Relaxed crystal structures

Zn(SH)2 (Fdd2), relaxed in HSE06:
{"group": "Fdd2", "cell": {"a": 8.216, "b": 8.341, "c": 10.586}, "sites": [["Zn", "8a", 0, 0, 0], ["S", "16b", 0.2346, 0.0136, 0.1274], ["H", "16b", 0.3356, 0.0645, 0.0356]]}

K4Zn2OS3 (Cm), relaxed in HSE06:
{"group": "Im", "cell": {"a": 6.634, "b": 5.983, "c": 12.169, "beta": 94.76}, "sites": [["Zn", "4b", 0.01, 0.2362, 0.005], ["O", "2a", 0.1839, 0, 0.0778], ["S", "2a", 0.7912, 0, 0.8925], ["S", "2a", 0.339, 0, 0.6106], ["S", "2a", 0.6828, 0, 0.3944], ["K", "2a", 0.1613, 0, 0.3113], ["K", "2a", 0.8524, 0, 0.6445], ["K", "2a", 0.3239, 0, 0.8631], ["K", "2a", 0.6155, 0, 0.1267]]}

K12Zn5GeS12 (P1), relaxed in HSE06:
{"group": "P1", "cell": {"a": 7.865, "b": 9.19, "c": 12.023, "alpha": 110.19, "beta": 90.42, "gamma": 87.49}, "sites": [["Ge", "1a", 0.1018, 0.9511, 0.1013], ["Zn", "1a", 0.2441, 0.7494, 0.2658], ["Zn", "1a", 0.4151, 0.5728, 0.4154], ["Zn", "1a", 0.5845, 0.4188, 0.5849], ["Zn", "1a", 0.7508, 0.2569, 0.7523], ["Zn", "1a", 0.9294, 0.0938, 0.9109], ["S", "1a", 0.2172, 0.0929, 0.9553], ["S", "1a", 0.5299, 0.7471, 0.3285], ["S", "1a", 0.8639, 0.4326, 0.6672], ["S", "1a", 0.8225, 0.9177, 0.0086], ["S", "1a", 0.1399, 0.5495, 0.3291], ["S", "1a", 0.4687, 0.2535, 0.6772], ["S", "1a", 0.2372, 0.6953, 0.0471], ["S", "1a", 0.5742, 0.3321, 0.3726], ["S", "1a", 0.8944, 0.0078, 0.702], ["S", "1a", 0.0705, 0.9718, 0.3348], ["S", "1a", 0.4271, 0.6583, 0.6268], ["S", "1a", 0.7666, 0.3331, 0.9641], ["K", "1a", 0.5419, 0.992, 0.8117], ["K", "1a", 0.8652, 0.6656, 0.16], ["K", "1a", 0.1898, 0.3163, 0.4875], ["K", "1a", 0.4883, -0.0036, 0.1884], ["K", "1a", 0.8113, 0.668, 0.5078], ["K", "1a", 0.1406, 0.3549, 0.8446], ["K", "1a", 0.584, 0.6084, 0.8743], ["K", "1a", 0.8999, 0.2751, 0.2073], ["K", "1a", 0.249, 0.94, 0.5597], ["K", "1a", 0.734, 0.0595, 0.4699], ["K", "1a", 0.0896, 0.739, 0.791], ["K", "1a", 0.4173, 0.3908, 0.1207]]}

Zn4GaAl5S12 (P1), relaxed in HSE06:
{"group": "P1", "cell": {"a": 8.22, "b": 8.432, "c": 8.427, "alpha": 107.77, "beta": 106.94, "gamma": 107.63}, "sites": [["Ga", "1a", 0.0514, -0.0672, -0.1045], ["Zn", "1a", 0.3351, 0.9401, 0.4888], ["Zn", "1a", 0.4043, 0.6281, 0.7084], ["Zn", "1a", 0.4998, 0.3356, 0.942], ["Zn", "1a", 0.5657, 0.0253, 0.183], ["Al", "1a", 0.6239, 0.712, 0.4], ["Al", "1a", 0.6979, 0.3938, 0.6253], ["Al", "1a", 0.9372, 0.4646, 0.3149], ["Al", "1a", 0.019, 0.1726, 0.5591], ["Al", "1a", 0.1772, 0.5631, 0.0233], ["S", "1a", 0.0719, 0.682, 0.2297], ["S", "1a", 0.144, 0.3709, 0.4527], ["S", "1a", 0.2233, 0.0784, 0.6999], ["S", "1a", 0.3002, 0.7716, 0.927], ["S", "1a", 0.3823, 0.4632, 0.1503], ["S", "1a", 0.4522, 0.1554, 0.3848], ["S", "1a", 0.5558, 0.8481, 0.6254], ["S", "1a", 0.6386, 0.5506, 0.8473], ["S", "1a", 0.7028, 0.222, 0.07], ["S", "1a", 0.7802, 0.9187, 0.3152], ["S", "1a", 0.8371, 0.6067, 0.5266], ["S", "1a", 0.9242, 0.3125, 0.7706]]}

Zn4GaAl5S12 (P1), relaxed in r2SCAN:
{"group": "P1", "cell": {"a": 8.21, "b": 8.384, "c": 8.383, "alpha": 107.77, "beta": 106.99, "gamma": 107.59}, "sites": [["Ga", "1a", 0.058, -0.0652, -0.104], ["Zn", "1a", 0.3355, 0.9399, 0.4883], ["Zn", "1a", 0.4046, 0.6286, 0.7082], ["Zn", "1a", 0.4991, 0.3349, 0.9424], ["Zn", "1a", 0.5657, 0.0257, 0.1829], ["Al", "1a", 0.6244, 0.7123, 0.4007], ["Al", "1a", 0.6977, 0.3938, 0.6269], ["Al", "1a", 0.9379, 0.4656, 0.3151], ["Al", "1a", 0.0194, 0.1718, 0.558], ["Al", "1a", 0.1773, 0.5629, 0.0233], ["S", "1a", 0.0718, 0.6845, 0.2295], ["S", "1a", 0.1459, 0.3715, 0.4522], ["S", "1a", 0.2244, 0.077, 0.6999], ["S", "1a", 0.3011, 0.7724, 0.9262], ["S", "1a", 0.3819, 0.4614, 0.1508], ["S", "1a", 0.4515, 0.1551, 0.3839], ["S", "1a", 0.5558, 0.8498, 0.6268], ["S", "1a", 0.6371, 0.5512, 0.8494], ["S", "1a", 0.702, 0.2215, 0.0694], ["S", "1a", 0.7793, 0.9177, 0.3124], ["S", "1a", 0.8391, 0.6085, 0.5294], ["S", "1a", 0.9239, 0.3106, 0.7709]]}

Zn4InAl5S12 (P1), relaxed in HSE06:
{"group": "P1", "cell": {"a": 8.173, "b": 8.451, "c": 8.426, "alpha": 107.88, "beta": 106.73, "gamma": 107.73}, "sites": [["In", "1a", 0.0194, -0.0372, -0.0502], ["Zn", "1a", 0.3346, 0.942, 0.4942], ["Zn", "1a", 0.4019, 0.6295, 0.7116], ["Zn", "1a", 0.4986, 0.333, 0.94], ["Zn", "1a", 0.5629, 0.0223, 0.1808], ["Al", "1a", 0.6251, 0.7105, 0.3996], ["Al", "1a", 0.6979, 0.3947, 0.6236], ["Al", "1a", 0.9364, 0.4645, 0.3158], ["Al", "1a", 0.021, 0.1729, 0.5601], ["Al", "1a", 0.1786, 0.5642, 0.023], ["S", "1a", 0.0735, 0.682, 0.2315], ["S", "1a", 0.1446, 0.371, 0.4522], ["S", "1a", 0.2211, 0.0784, 0.7028], ["S", "1a", 0.2968, 0.7722, 0.9272], ["S", "1a", 0.3818, 0.4621, 0.15], ["S", "1a", 0.451, 0.1534, 0.3854], ["S", "1a", 0.557, 0.8473, 0.6263], ["S", "1a", 0.6389, 0.5513, 0.8474], ["S", "1a", 0.7036, 0.2207, 0.0697], ["S", "1a", 0.7807, 0.9191, 0.3152], ["S", "1a", 0.8375, 0.6067, 0.5266], ["S", "1a", 0.9237, 0.313, 0.7701]]}

KZn8GaAl10S24 (P1), relaxed in HSE06:
{"group": "P1", "cell": {"a": 9.938, "b": 9.907, "c": 9.816, "alpha": 87.45, "beta": 85.02, "gamma": 85.19}, "sites": [["Ga", "1a", 0.8906, 0.0044, 0.0422], ["K", "1a", 0.4913, 0.5043, 0.4992], ["Zn", "1a", 0.5468, 0.9446, 0.3934], ["Zn", "1a", 0.0533, 0.4417, 0.8908], ["Zn", "1a", 0.4661, 0.2409, 0.1609], ["Zn", "1a", 0.9714, 0.743, 0.661], ["Zn", "1a", 0.3867, 0.5504, 0.9459], ["Zn", "1a", 0.8882, 0.0539, 0.4473], ["Zn", "1a", 0.8251, 0.3606, 0.2022], ["Zn", "1a", 0.317, 0.86, 0.703], ["Al", "1a", 0.2414, 0.1588, 0.4697], ["Al", "1a", 0.7448, 0.6551, 0.9664], ["Al", "1a", 0.161, 0.4647, 0.2363], ["Al", "1a", 0.6605, 0.963, 0.7333], ["Al", "1a", 0.9238, 0.3941, 0.543], ["Al", "1a", 0.4211, 0.8925, 0.0436], ["Al", "1a", 0.3547, 0.2042, 0.8179], ["Al", "1a", 0.8585, 0.7035, 0.316], ["Al", "1a", 0.2024, 0.8204, 0.3622], ["Al", "1a", 0.7066, 0.3165, 0.8592], ["S", "1a", 0.4188, 0.8117, 0.2639], ["S", "1a", 0.9211, 0.3101, 0.7616], ["S", "1a", 0.3399, 0.1114, 0.0323], ["S", "1a", 0.8389, 0.6131, 0.5309], ["S", "1a", 0.2809, 0.4222, 0.7983], ["S", "1a", 0.7775, 0.9228, 0.3007], ["S", "1a", 0.7006, 0.2265, 0.0733], ["S", "1a", 0.2004, 0.7255, 0.5714], ["S", "1a", 0.1145, 0.0371, 0.3472], ["S", "1a", 0.6158, 0.5322, 0.8482], ["S", "1a", 0.0466, 0.3418, 0.1105], ["S", "1a", 0.5422, 0.8411, 0.6106], ["S", "1a", 0.4575, 0.1689, 0.3899], ["S", "1a", 0.9594, 0.6658, 0.8887], ["S", "1a", 0.381, 0.4672, 0.1725], ["S", "1a", 0.8792, 0.9674, 0.6709], ["S", "1a", 0.7929, 0.278, 0.4275], ["S", "1a", 0.2952, 0.774, 0.9276], ["S", "1a", 0.2269, 0.0883, 0.6928], ["S", "1a", 0.7283, 0.5879, 0.192], ["S", "1a", 0.1479, 0.3804, 0.4601], ["S", "1a", 0.6481, 0.8773, 0.9587], ["S", "1a", 0.0805, 0.692, 0.2328], ["S", "1a", 0.5795, 0.1896, 0.7349]]}

Zn4GaAl5S12 (P3m1), relaxed in HSE06:
{"group": "P3m1", "cell": {"a": 3.676, "c": 36.782}, "sites": [["Ga", "1a", 0, 0, 0.0068], ["S", "1b", "1/3", "2/3", 0.0589], ["Zn", "1c", "2/3", "1/3", 0.0885], ["S", "1c", "2/3", "1/3", 0.1496], ["Al", "1a", 0, 0, 0.1856], ["S", "1b", "1/3", "2/3", 0.2173], ["Zn", "1b", "1/3", "2/3", 0.2845], ["S", "1c", "2/3", "1/3", 0.3064], ["S", "1b", "1/3", "2/3", 0.3817], ["Al", "1c", "2/3", "1/3", 0.4034], ["S", "1c", "2/3", "1/3", 0.4649], ["Al", "1a", 0, 0, 0.5016], ["S", "1b", "1/3", "2/3", 0.5328], ["Zn", "1b", "1/3", "2/3", 0.6012], ["S", "1c", "2/3", "1/3", 0.6222], ["S", "1b", "1/3", "2/3", 0.6976], ["Al", "1c", "2/3", "1/3", 0.7193], ["S", "1c", "2/3", "1/3", 0.7809], ["Al", "1a", 0, 0, 0.8173], ["S", "1b", "1/3", "2/3", 0.8488], ["Zn", "1b", "1/3", "2/3", 0.9162], ["S", "1c", "2/3", "1/3", 0.9382]]}
